Relaxed structures from a DFT study of Mo(CO)6 adsorbed on α-cristobalite SiO2(101) with 4.9 Si-CH3 per nm²

They can include metastable forms and reference structures, such as a clean host or a free molecule. Learned potentials proposed many of the starting structures, and made any amorphous part.

A slab (C14H32MoO62Si32), relaxed in r2SCAN+rVV10 with the first 40 atoms held:
141
Lattice="12.8567 0 0 -2.0524 12.6918 0 0 0 30" pbc="T T F"
H 7.08 2.814 5
H 3.353 5.987 5
H -0.375 9.16 5
H 8.755 12.333 5
H 1.73 0.184 5.474
H 10.859 3.357 5.474
H 7.132 6.53 5.474
H 3.405 9.703 5.474
O 5.86 1.102 6.332
O 2.133 4.275 6.332
O 11.262 7.448 6.332
O 7.535 10.621 6.332
Si 6.589 2.542 6.355
Si 2.862 5.715 6.355
Si -0.866 8.888 6.355
Si 8.264 12.061 6.355
Si 2.254 0.294 6.843
O 9.267 0.518 6.773
Si 11.383 3.467 6.843
O 5.539 3.691 6.773
Si 7.656 6.64 6.843
O 1.812 6.864 6.773
Si 3.929 9.813 6.843
O 10.941 10.037 6.773
O 0 2.816 6.898
O 9.129 5.989 6.898
O 5.402 9.162 6.898
O 1.675 12.335 6.898
Si 5.232 0.017 7.345
O 2.383 1.84 7.29
Si 1.505 3.19 7.345
O 11.512 5.013 7.29
Si 10.634 6.363 7.345
O 7.785 8.186 7.29
Si 6.907 9.536 7.345
O 4.058 11.358 7.29
O 7.806 2.577 7.414
O 4.078 5.75 7.414
O 0.351 8.923 7.414
O 9.48 12.096 7.414
Si 9.104 1.719 7.847
Si 5.377 4.893 7.842
Si 1.648 8.067 7.841
Si 10.777 11.239 7.841
O 10.408 2.672 7.865
O 6.68 5.848 7.864
O 2.954 9.019 7.865
O -0.774 12.191 7.865
O 5.264 0.638 8.838
O 1.548 3.811 8.839
O 10.668 6.99 8.836
O 6.962 10.141 8.841
O 8.9 1.133 9.338
O 5.182 4.291 9.324
O 1.435 7.476 9.324
O 10.557 10.648 9.323
Si 4.72 0.391 10.335
O 0.222 2.132 10.345
Si 0.991 3.553 10.331
Si 10.121 6.731 10.331
Si 6.406 9.909 10.335
O 9.362 5.305 10.351
O 5.621 8.502 10.399
O 1.912 11.658 10.384
O 3.696 1.568 10.746
O -0.032 4.731 10.741
O 5.395 11.114 10.693
Si 9.525 1.295 10.819
Si 5.805 4.469 10.802
O 3.533 6.953 10.842
Si 2.073 7.639 10.797
O 9.095 7.903 10.755
O -0.194 10.126 10.829
Si -1.656 10.81 10.793
O 10.985 0.611 10.891
O 7.266 3.786 10.89
O 9.681 2.849 11.245
O 5.965 6.028 11.202
O 2.228 9.194 11.225
O -1.499 12.365 11.217
O 5.936 0.433 11.403
Si 12.492 1.008 11.357
O 2.189 3.576 11.421
Si 8.766 4.189 11.368
O 11.333 6.761 11.404
Si 5.023 7.344 11.363
O 7.606 9.939 11.422
Si 1.292 10.519 11.357
Si 3.524 2.75 11.85
O 4.805 3.746 11.841
Si -0.202 5.919 11.841
O 1.092 6.898 11.841
O 10.226 10.068 11.843
Si 5.195 12.263 11.821
O 8.539 0.556 11.87
Si 8.928 9.094 11.854
C 12.502 1.618 13.104
C 8.788 4.803 13.115
C 4.953 7.846 13.138
C 1.196 11.076 13.114
H 0.357 11.765 13.23
H 11.573 2.154 13.312
H 0.47 2.307 13.291
H 9.525 5.596 13.255
H 4.096 8.498 13.313
H 7.811 5.2 13.397
H 4.163 10.724 13.398
C -0.395 5.268 13.548
H 5.85 8.374 13.466
C 4.935 11.491 13.473
H 2.097 11.588 13.453
C 3.366 2.091 13.561
H 11.658 4.536 13.615
H 7.993 7.663 13.635
C 8.753 8.441 13.566
H 2.555 1.369 13.655
H 12.584 0.789 13.808
H 4.297 1.596 13.846
H 9.033 3.997 13.807
H 4.83 6.96 13.765
H 1.02 10.222 13.772
H 5.845 11.004 13.826
H 0.528 4.784 13.876
H 9.703 8.015 13.898
H -0.616 6.075 14.25
O 8.383 11.961 14.162
H 4.61 12.214 14.22
O 6.986 2.286 14.309
H 3.188 2.901 14.271
H 8.489 9.245 14.256
C 7.896 12.63 14.948
C 7.746 1.865 15.05
O 11.155 3.471 16.01
C 10.406 2.616 16.117
Mo 9.072 1.083 16.417
C 5.71 12.245 16.82
O 4.987 11.396 17.067
C 10.377 0.284 17.784
C 8.187 2.193 17.9
O 9.053 12.532 18.543
O 7.694 2.806 18.726

A slab (C14H32MoO62Si32), relaxed in r2SCAN+rVV10 with the first 40 atoms held:
141
Lattice="12.8567 0 0 -2.0524 12.6918 0 0 0 30" pbc="T T F"
H 7.08 2.814 5
H 3.353 5.987 5
H -0.375 9.16 5
H 8.755 12.333 5
H 1.73 0.184 5.474
H 10.859 3.357 5.474
H 7.132 6.53 5.474
H 3.405 9.703 5.474
O 5.86 1.102 6.332
O 2.133 4.275 6.332
O 11.262 7.448 6.332
O 7.535 10.621 6.332
Si 6.589 2.542 6.355
Si 2.862 5.715 6.355
Si -0.866 8.888 6.355
Si 8.264 12.061 6.355
Si 2.254 0.294 6.843
O 9.267 0.518 6.773
Si 11.383 3.467 6.843
O 5.539 3.691 6.773
Si 7.656 6.64 6.843
O 1.812 6.864 6.773
Si 3.929 9.813 6.843
O 10.941 10.037 6.773
O 0 2.816 6.898
O 9.129 5.989 6.898
O 5.402 9.162 6.898
O 1.675 12.335 6.898
Si 5.232 0.017 7.345
O 2.383 1.84 7.29
Si 1.505 3.19 7.345
O 11.512 5.013 7.29
Si 10.634 6.363 7.345
O 7.785 8.186 7.29
Si 6.907 9.536 7.345
O 4.058 11.358 7.29
O 7.806 2.577 7.414
O 4.078 5.75 7.414
O 0.351 8.923 7.414
O 9.48 12.096 7.414
Si 9.103 1.72 7.841
Si 5.375 4.893 7.841
Si 1.649 8.065 7.846
Si 10.779 11.239 7.841
O 10.408 2.673 7.865
O 6.681 5.845 7.865
O 2.953 9.018 7.865
O -0.775 12.193 7.865
O 5.266 0.641 8.837
O 1.561 3.796 8.841
O 10.667 6.984 8.838
O 6.95 10.159 8.838
O 8.891 1.128 9.323
O 5.155 4.301 9.322
O 1.448 7.478 9.337
O 10.579 10.634 9.321
Si 4.718 0.388 10.333
Si 1.005 3.565 10.335
Si 10.12 6.739 10.334
O 5.619 8.483 10.341
Si 6.392 9.902 10.329
O 0.217 2.16 10.4
O 9.36 5.317 10.379
O 1.898 11.658 10.359
O -0.004 4.773 10.69
O 9.1 7.919 10.744
O 5.372 11.082 10.74
O 10.988 0.608 10.845
Si 9.528 1.296 10.796
O 3.696 1.565 10.751
O 7.26 3.78 10.829
Si 5.799 4.466 10.792
Si 2.07 7.644 10.819
Si -1.651 10.815 10.797
O 3.53 6.959 10.896
O -0.192 10.126 10.88
O 9.685 2.852 11.218
O 5.958 6.023 11.211
O 2.229 9.2 11.238
O -1.486 12.376 11.19
O 5.928 0.415 11.408
Si 12.48 0.998 11.361
O 2.204 3.595 11.423
Si 8.747 4.175 11.354
O 11.334 6.776 11.405
Si 5.038 7.357 11.355
O 7.591 9.923 11.42
Si 1.305 10.534 11.367
O 8.544 0.559 11.841
O 4.825 3.727 11.844
Si -0.208 5.92 11.82
Si 8.927 9.1 11.849
O 10.206 10.098 11.841
Si 5.201 12.268 11.841
Si 3.529 2.751 11.853
O 1.079 6.912 11.87
C 12.418 1.492 13.138
C 8.66 4.732 13.112
C 5.063 7.971 13.1
C 1.31 11.131 13.118
H 7.811 5.407 13.237
H 11.553 2.132 13.322
H 4.13 8.496 13.32
H 5.88 8.672 13.273
H 2.084 11.88 13.289
H 11.636 4.358 13.387
H 9.556 5.262 13.436
H 0.347 11.579 13.375
H 0.453 2.031 13.462
C -0.463 5.138 13.468
C 5.012 11.614 13.549
H 2.6 1.309 13.628
C 3.361 2.086 13.562
C 8.773 8.44 13.56
H 4.211 10.88 13.615
H 7.973 7.707 13.653
H 12.312 0.602 13.764
H 8.51 3.877 13.774
H 0.455 4.663 13.822
H 5.167 7.147 13.807
H 9.711 7.959 13.849
H 1.487 10.304 13.807
H 4.311 1.654 13.883
H 5.936 11.134 13.876
O 3.03 5.592 14.008
H -0.802 5.851 14.22
H 3.103 2.883 14.262
H 8.581 9.249 14.269
H 4.789 12.42 14.252
O -0.457 8.555 14.458
C 2.568 6.225 14.838
C 0.335 8.101 15.144
O 3.705 9.763 15.992
C 3 8.872 16.106
Mo 1.741 7.277 16.401
C 0.507 5.679 16.779
O -0.166 4.785 17.004
C 3.155 6.453 17.64
C 0.904 8.269 17.992
O 3.951 5.994 18.318
O 0.436 8.814 18.879

A slab (C14H32MoO62Si32), relaxed in r2SCAN+rVV10 with the first 40 atoms held:
141
Lattice="12.8567 0 0 -2.0524 12.6918 0 0 0 30" pbc="T T F"
H 7.08 2.814 5
H 3.353 5.987 5
H -0.375 9.16 5
H 8.755 12.333 5
H 1.73 0.184 5.474
H 10.859 3.357 5.474
H 7.132 6.53 5.474
H 3.405 9.703 5.474
O 5.86 1.102 6.332
O 2.133 4.275 6.332
O 11.262 7.448 6.332
O 7.535 10.621 6.332
Si 6.589 2.542 6.355
Si 2.862 5.715 6.355
Si -0.866 8.888 6.355
Si 8.264 12.061 6.355
Si 2.254 0.294 6.843
O 9.267 0.518 6.773
Si 11.383 3.467 6.843
O 5.539 3.691 6.773
Si 7.656 6.64 6.843
O 1.812 6.864 6.773
Si 3.929 9.813 6.843
O 10.941 10.037 6.773
O 0 2.816 6.898
O 9.129 5.989 6.898
O 5.402 9.162 6.898
O 1.675 12.335 6.898
Si 5.232 0.017 7.345
O 2.383 1.84 7.29
Si 1.505 3.19 7.345
O 11.512 5.013 7.29
Si 10.634 6.363 7.345
O 7.785 8.186 7.29
Si 6.907 9.536 7.345
O 4.058 11.358 7.29
O 7.806 2.577 7.414
O 4.078 5.75 7.414
O 0.351 8.923 7.414
O 9.48 12.096 7.414
Si 9.103 1.72 7.841
Si 5.375 4.893 7.841
Si 1.649 8.065 7.847
Si 10.779 11.239 7.841
O 10.409 2.673 7.865
O 6.681 5.845 7.865
O 2.954 9.018 7.865
O -0.775 12.193 7.865
O 5.266 0.642 8.838
O 1.561 3.792 8.842
O 10.666 6.984 8.838
O 6.949 10.156 8.839
O 8.889 1.13 9.324
O 5.155 4.302 9.323
O 1.447 7.48 9.338
O 10.579 10.635 9.322
Si 4.716 0.386 10.332
Si 1.002 3.563 10.336
Si 10.118 6.737 10.335
O 5.62 8.48 10.346
Si 6.391 9.9 10.331
O 0.213 2.159 10.403
O 9.362 5.312 10.38
O 1.901 11.653 10.354
O -0.006 4.773 10.686
O 9.095 7.914 10.745
O 5.369 11.08 10.74
O 10.984 0.607 10.847
Si 9.525 1.294 10.798
O 3.691 1.56 10.752
O 7.258 3.781 10.833
Si 5.796 4.465 10.794
Si 2.067 7.643 10.821
Si -1.653 10.813 10.799
O 3.527 6.959 10.897
O -0.194 10.128 10.883
O 9.681 2.849 11.224
O 5.953 6.021 11.217
O 2.224 9.197 11.246
O -1.492 12.373 11.197
O 5.925 0.414 11.408
Si 12.475 0.996 11.365
O 2.2 3.592 11.425
Si 8.745 4.174 11.357
O 11.332 6.777 11.405
Si 5.035 7.355 11.36
O 7.589 9.923 11.42
Si 1.304 10.534 11.367
O 8.541 0.556 11.841
O 4.821 3.723 11.842
Si -0.211 5.917 11.819
Si 8.923 9.096 11.849
O 10.205 10.091 11.841
Si 5.197 12.265 11.841
Si 3.525 2.748 11.853
O 1.077 6.908 11.871
C 12.413 1.491 13.142
C 8.656 4.734 13.114
C 5.054 7.967 13.106
C 1.306 11.144 13.114
H 7.812 5.417 13.233
H 11.542 2.121 13.331
H 4.116 8.481 13.327
H 5.865 8.675 13.282
H 0.362 11.641 13.344
H 2.113 11.855 13.296
H 11.624 4.355 13.377
H 9.555 5.254 13.444
H 0.443 2.039 13.462
C -0.469 5.129 13.463
C 5.01 11.61 13.548
H 2.583 1.325 13.638
C 3.356 2.089 13.564
C 8.763 8.437 13.56
H 4.221 10.862 13.613
H 7.949 7.718 13.653
H 12.319 0.6 13.768
H 8.491 3.88 13.775
H 0.445 4.646 13.814
H 5.165 7.141 13.81
H 9.692 7.94 13.846
H 1.426 10.315 13.812
H 4.301 1.643 13.881
H 5.941 11.144 13.879
O 3.001 5.612 14.063
H -0.803 5.839 14.219
H 4.772 12.413 14.25
H 3.115 2.893 14.262
H 8.586 9.248 14.269
O -0.508 8.558 14.42
C 2.526 6.252 14.88
C 0.282 8.125 15.121
O 3.658 9.799 16.004
C 2.945 8.914 16.115
Mo 1.673 7.329 16.413
C 0.425 5.744 16.803
O -0.259 4.862 17.04
C 3.05 6.523 17.703
C 0.808 8.358 17.964
O 3.819 6.072 18.416
O 0.324 8.926 18.827

A slab (C14H32MoO62Si32), relaxed in r2SCAN+rVV10 with the first 40 atoms held:
141
Lattice="12.8567 0 0 -2.0524 12.6918 0 0 0 30" pbc="T T F"
H 7.08 2.814 5
H 3.353 5.987 5
H -0.375 9.16 5
H 8.755 12.333 5
H 1.73 0.184 5.474
H 10.859 3.357 5.474
H 7.132 6.53 5.474
H 3.405 9.703 5.474
O 5.86 1.102 6.332
O 2.133 4.275 6.332
O 11.262 7.448 6.332
O 7.535 10.621 6.332
Si 6.589 2.542 6.355
Si 2.862 5.715 6.355
Si -0.866 8.888 6.355
Si 8.264 12.061 6.355
Si 2.254 0.294 6.843
O 9.267 0.518 6.773
Si 11.383 3.467 6.843
O 5.539 3.691 6.773
Si 7.656 6.64 6.843
O 1.812 6.864 6.773
Si 3.929 9.813 6.843
O 10.941 10.037 6.773
O 0 2.816 6.898
O 9.129 5.989 6.898
O 5.402 9.162 6.898
O 1.675 12.335 6.898
Si 5.232 0.017 7.345
O 2.383 1.84 7.29
Si 1.505 3.19 7.345
O 11.512 5.013 7.29
Si 10.634 6.363 7.345
O 7.785 8.186 7.29
Si 6.907 9.536 7.345
O 4.058 11.358 7.29
O 7.806 2.577 7.414
O 4.078 5.75 7.414
O 0.351 8.923 7.414
O 9.48 12.096 7.414
Si 9.103 1.72 7.841
Si 5.375 4.893 7.841
Si 1.649 8.065 7.846
Si 10.779 11.239 7.842
O 10.409 2.673 7.865
O 6.681 5.845 7.865
O 2.954 9.018 7.865
O -0.775 12.193 7.864
O 5.266 0.642 8.837
O 1.56 3.794 8.842
O 10.666 6.984 8.838
O 6.949 10.157 8.839
O 8.889 1.13 9.324
O 5.155 4.302 9.323
O 1.446 7.479 9.337
O 10.581 10.636 9.322
Si 4.717 0.386 10.332
Si 1.002 3.563 10.336
Si 10.12 6.737 10.335
O 5.622 8.479 10.344
Si 6.392 9.899 10.33
O 0.215 2.157 10.401
O 9.364 5.312 10.381
O 1.903 11.653 10.355
O -0.007 4.771 10.69
O 9.096 7.914 10.745
O 5.369 11.078 10.742
O 10.986 0.607 10.845
Si 9.526 1.293 10.798
O 3.692 1.56 10.751
O 7.259 3.781 10.832
Si 5.797 4.464 10.794
Si 2.069 7.642 10.819
Si -1.652 10.814 10.801
O 3.529 6.958 10.894
O -0.192 10.13 10.886
O 9.681 2.848 11.225
O 5.954 6.02 11.217
O 2.226 9.196 11.244
O -1.491 12.374 11.199
O 5.928 0.415 11.407
Si 12.476 0.997 11.364
O 2.201 3.592 11.424
Si 8.746 4.174 11.357
O 11.334 6.778 11.404
Si 5.036 7.355 11.357
O 7.59 9.923 11.42
Si 1.307 10.534 11.368
O 8.543 0.554 11.841
O 4.822 3.722 11.843
Si -0.209 5.918 11.82
Si 8.925 9.096 11.849
O 10.206 10.091 11.841
Si 5.198 12.265 11.841
Si 3.525 2.747 11.852
O 1.08 6.906 11.87
C 12.412 1.496 13.14
C 8.656 4.734 13.113
C 5.053 7.969 13.103
C 1.319 11.14 13.117
H 7.813 5.418 13.232
H 11.544 2.132 13.324
H 4.116 8.488 13.319
H 5.866 8.674 13.279
H 2.089 11.895 13.279
H 11.623 4.365 13.387
H 9.555 5.255 13.443
H 0.355 11.582 13.377
H 0.444 2.04 13.46
C -0.468 5.136 13.468
C 5.007 11.613 13.549
H 2.587 1.311 13.626
C 3.352 2.085 13.562
C 8.767 8.437 13.56
H 4.211 10.872 13.614
H 7.954 7.717 13.655
H 12.31 0.608 13.768
H 8.491 3.881 13.775
H 0.446 4.654 13.82
H 5.158 7.144 13.809
H 9.697 7.942 13.846
H 1.506 10.318 13.809
H 4.3 1.649 13.886
H 5.934 11.14 13.881
O 3.007 5.599 14.075
H -0.799 5.852 14.22
H 4.775 12.419 14.249
H 3.095 2.884 14.259
H 8.589 9.249 14.27
O -0.471 8.576 14.394
C 2.535 6.245 14.888
C 0.314 8.143 15.101
O 3.724 9.769 16.009
C 2.99 8.901 16.115
Mo 1.686 7.342 16.41
C 0.412 5.78 16.806
O -0.286 4.91 17.048
C 3.037 6.524 17.72
C 0.825 8.401 17.942
O 3.789 6.067 18.447
O 0.344 8.987 18.795

A slab (C14H32MoO62Si32), relaxed in r2SCAN+rVV10 with the first 40 atoms held:
141
Lattice="12.8567 0 0 -2.0524 12.6918 0 0 0 30" pbc="T T F"
H 7.08 2.814 5
H 3.353 5.987 5
H -0.375 9.16 5
H 8.755 12.333 5
H 1.73 0.184 5.474
H 10.859 3.357 5.474
H 7.132 6.53 5.474
H 3.405 9.703 5.474
O 5.86 1.102 6.332
O 2.133 4.275 6.332
O 11.262 7.448 6.332
O 7.535 10.621 6.332
Si 6.589 2.542 6.355
Si 2.862 5.715 6.355
Si -0.866 8.888 6.355
Si 8.264 12.061 6.355
Si 2.254 0.294 6.843
O 9.267 0.518 6.773
Si 11.383 3.467 6.843
O 5.539 3.691 6.773
Si 7.656 6.64 6.843
O 1.812 6.864 6.773
Si 3.929 9.813 6.843
O 10.941 10.037 6.773
O 0 2.816 6.898
O 9.129 5.989 6.898
O 5.402 9.162 6.898
O 1.675 12.335 6.898
Si 5.232 0.017 7.345
O 2.383 1.84 7.29
Si 1.505 3.19 7.345
O 11.512 5.013 7.29
Si 10.634 6.363 7.345
O 7.785 8.186 7.29
Si 6.907 9.536 7.345
O 4.058 11.358 7.29
O 7.806 2.577 7.414
O 4.078 5.75 7.414
O 0.351 8.923 7.414
O 9.48 12.096 7.414
Si 9.103 1.719 7.842
Si 5.377 4.893 7.845
Si 1.65 8.066 7.842
Si 10.776 11.238 7.841
O 10.41 2.671 7.865
O 6.681 5.844 7.866
O 2.953 9.02 7.864
O -0.775 12.191 7.865
O 5.28 0.641 8.838
O 1.542 3.805 8.844
O 10.672 6.979 8.842
O 6.938 10.158 8.839
O 8.882 1.123 9.32
O 5.172 4.299 9.334
O 1.453 7.464 9.322
O 10.557 10.633 9.317
Si 4.752 0.298 10.321
O 0.27 2.06 10.327
Si 0.989 3.5 10.328
O 9.399 5.23 10.313
Si 10.134 6.669 10.332
O 5.711 8.383 10.319
Si 6.419 9.838 10.334
O 1.958 11.561 10.287
O 10.997 0.575 10.81
Si 9.528 1.245 10.794
O 3.679 1.43 10.77
Si 5.811 4.419 10.812
O -0.04 4.644 10.795
O 3.56 6.947 10.848
Si 2.086 7.601 10.802
O 9.088 7.81 10.788
O -0.179 10.094 10.801
Si -1.649 10.761 10.788
O 5.357 10.962 10.804
O 7.278 3.761 10.868
O -1.507 12.309 11.241
Si 12.486 0.956 11.334
O 9.673 2.789 11.259
O 5.918 5.948 11.316
O 2.225 9.146 11.26
Si 1.311 10.484 11.318
O 5.946 0.335 11.405
O 2.218 3.516 11.396
Si 8.783 4.146 11.359
O 11.343 6.695 11.409
Si 5.053 7.329 11.368
O 7.641 9.886 11.394
O 8.571 0.451 11.816
Si 3.526 2.669 11.773
O 4.836 3.588 11.818
O 1.101 6.832 11.815
O 10.254 9.982 11.827
Si -0.193 5.863 11.866
Si 8.941 9.027 11.859
Si 5.213 12.187 11.868
C 1.237 11.165 13.026
H 0.54 12.004 13.039
C 12.422 1.582 13.066
C 8.805 4.821 13.08
C 5.084 8.025 13.082
H 11.652 2.35 13.151
H 9.584 5.574 13.203
H 5.793 8.849 13.161
O 3.201 1.984 13.261
H 7.85 5.297 13.313
H 0.515 2.021 13.377
H 4.099 8.403 13.362
H 2.206 11.53 13.369
C -0.354 5.259 13.595
O 3.234 5.681 13.607
C 8.742 8.437 13.589
C 5.033 11.603 13.604
O 6.969 2.41 13.734
H 11.652 4.592 13.732
H 7.93 7.718 13.694
H 0.881 10.412 13.733
H 4.279 10.824 13.708
H 12.171 0.775 13.758
H 8.974 4.034 13.814
H 5.369 7.269 13.815
H 0.551 4.721 13.885
H 9.662 7.96 13.933
H 5.983 11.198 13.959
C 6.143 2.912 14.348
C 3.817 4.953 14.272
H -0.471 6.101 14.281
H 8.537 9.278 14.254
H 4.766 12.437 14.256
C 3.408 2.138 14.557
H 1.799 0.702 14.762
C 2.675 1.067 15.3
H 3.368 0.222 15.405
Mo 4.634 3.593 15.554
H 2.413 1.387 16.306
C 5.847 5.02 16.397
C 3.102 4.023 16.835
O 6.537 5.837 16.811
C 5.201 2.183 16.919
O 2.239 4.213 17.564
O 5.475 1.388 17.697
